Relaxed point defects in Sr2AgIn3 (Cm)

Each is one defect in a periodic cell, named by the atoms that it adds and removes. Nearby atoms may have rearranged, and its site needn't be the most stable one. Unless it was free, the lattice is the bulk crystal's, which may come from another functional.

One Sr vacancy (Ag8In24Sr15), relaxed in r2SCAN:
47
Lattice="11.7208 0 -0.0516 -5.3582 9.8855 5.9637 23.4417 -19.7709 -0.1033" pbc="T T T"
In 25.763 -12.349 -0.1
In 19.923 -9.885 -0.064
In 14.042 -7.422 -0.049
In 8.15 0 0.001
In 32.733 -17.309 0.994
In 26.867 -14.844 1.007
In 21.049 -12.354 1.038
In 21.049 -7.417 1.038
In 15.188 -9.885 1.076
In 15.146 -4.927 1.059
In 9.291 -2.462 1.097
In 3.324 0 1.136
In 29.623 -14.86 2.256
In 23.79 -12.354 2.306
In 17.903 -4.911 2.308
In 12.057 -2.407 2.285
In 0.336 2.407 2.336
In 17.943 -9.885 2.367
In 12.069 -7.417 2.358
In 6.145 0 2.403
Ag 18.951 -12.397 3.255
Ag 24.794 -9.885 3.324
Ag 18.951 -7.374 3.255
Ag 13.074 -4.943 3.343
Sr 27.232 -12.319 3.423
Sr 21.238 -9.885 3.447
Sr 21.304 -4.933 3.409
Ag 7.174 -2.457 3.418
Sr 15.425 -2.467 3.427
Sr 9.612 0 3.426
Ag 13.074 0 3.444
Ag 7.174 2.457 3.418
Ag 1.354 4.943 3.395
Sr 15.511 -7.452 3.474
Sr 3.705 2.467 3.479
Sr 9.583 4.933 3.461
In 20.267 -7.467 5.81
Sr 23.887 -7.434 5.8
Sr 18.07 -4.92 5.835
In 14.527 -4.948 5.871
Sr 12.218 -2.468 5.856
Sr 6.36 0 5.902
Sr 12.218 2.468 5.856
In 2.806 4.948 5.923
Sr 6.349 4.92 5.887
Sr 0.446 7.434 5.903
In 8.546 7.467 5.861

One Ag vacancy (Ag7In24Sr16), relaxed in r2SCAN:
47
Lattice="11.7208 0 -0.0516 -5.3582 9.8855 5.9637 23.4417 -19.7709 -0.1033" pbc="T T T"
In 25.743 -17.304 -0.104
In 19.9 -14.821 -0.075
Sr 17.577 -12.359 -0.057
Sr 23.422 -9.885 -0.099
Sr 17.577 -7.412 -0.057
In 14.022 -2.467 -0.053
In 19.895 -9.885 0.014
In 8.179 -4.95 -0.023
In 8.155 0 -0.01
In 32.763 -17.298 0.999
In 26.872 -14.835 1.048
In 3.547 0 0.979
In 21.044 -12.367 1.069
In 15.157 -9.885 1.086
In 21.044 -7.404 1.069
In 15.151 -4.935 1.1
In 9.321 -2.473 1.102
In 29.631 -14.84 2.287
In 23.797 -12.374 2.302
In 17.91 -4.931 2.339
In 17.889 -9.885 2.356
In 12.076 -7.397 2.353
In 12.067 -2.484 2.356
In 6.187 0 2.416
In 0.347 2.484 2.408
Ag 18.911 -12.358 3.341
Ag 24.775 -9.885 3.324
Ag 18.911 -7.413 3.341
Sr 27.162 -12.355 3.395
Sr 21.309 -9.885 3.403
Sr 15.441 -7.416 3.447
Ag 13.082 -4.934 3.384
Sr 21.308 -4.933 3.421
Ag 7.192 -2.471 3.391
Sr 15.398 -2.4 3.428
Ag 7.192 2.471 3.391
Ag 1.362 4.934 3.435
Sr 9.575 0 3.477
Sr 3.677 2.4 3.48
Sr 9.588 4.933 3.473
Sr 18.072 -9.885 5.83
Sr 23.949 -7.4 5.816
Sr 18.069 -4.923 5.811
In 20.4 -2.469 5.846
In 8.68 2.469 5.897
Sr 6.348 4.923 5.863
Sr 0.507 7.4 5.919

One In vacancy (Ag8In23Sr16), relaxed in r2SCAN:
47
Lattice="11.7208 0 -0.0516 -5.3582 9.8855 5.9637 23.4417 -19.7709 -0.1033" pbc="T T T"
In 25.77 -17.305 -0.082
In 25.749 -12.341 -0.098
In 19.901 -9.885 -0.062
In 14.028 -7.43 -0.047
In 14.049 -2.466 -0.031
Sr 0.058 0 0.008
In 32.746 -17.312 0.993
In 26.855 -14.828 1.03
In 21.038 -12.351 1.037
In 21.038 -7.42 1.037
In 15.184 -9.885 1.093
In 15.134 -4.943 1.081
In 9.305 -2.458 1.096
In 29.626 -14.835 2.285
In 23.789 -12.347 2.305
In 17.944 -9.885 2.338
In 17.905 -4.936 2.337
In 12.07 -2.487 2.338
In 6.312 0 2.333
In 12.068 -7.424 2.356
In 0.349 2.487 2.39
Ag 24.808 -9.885 3.287
Sr 15.405 -2.336 3.322
Ag 18.929 -12.369 3.369
Sr 27.194 -12.361 3.392
Sr 15.473 -7.41 3.444
Ag 18.929 -7.402 3.369
Ag 13.059 -4.946 3.367
Sr 21.294 -4.936 3.419
Ag 7.214 -2.468 3.386
Sr 3.684 2.336 3.373
Ag 7.214 2.468 3.386
Ag 1.338 4.946 3.419
Sr 21.339 -9.885 3.486
Sr 9.628 0 3.49
Ag 12.89 0 3.521
Sr 9.573 4.936 3.47
In 26.286 -9.885 5.776
Sr 23.931 -7.43 5.811
Sr 18.051 -4.902 5.832
In 14.529 -4.934 5.868
Sr 12.211 -2.488 5.875
Sr 6.343 0 5.859
Sr 12.211 2.488 5.875
In 2.808 4.934 5.92
Sr 6.33 4.902 5.884
Sr 0.49 7.43 5.915
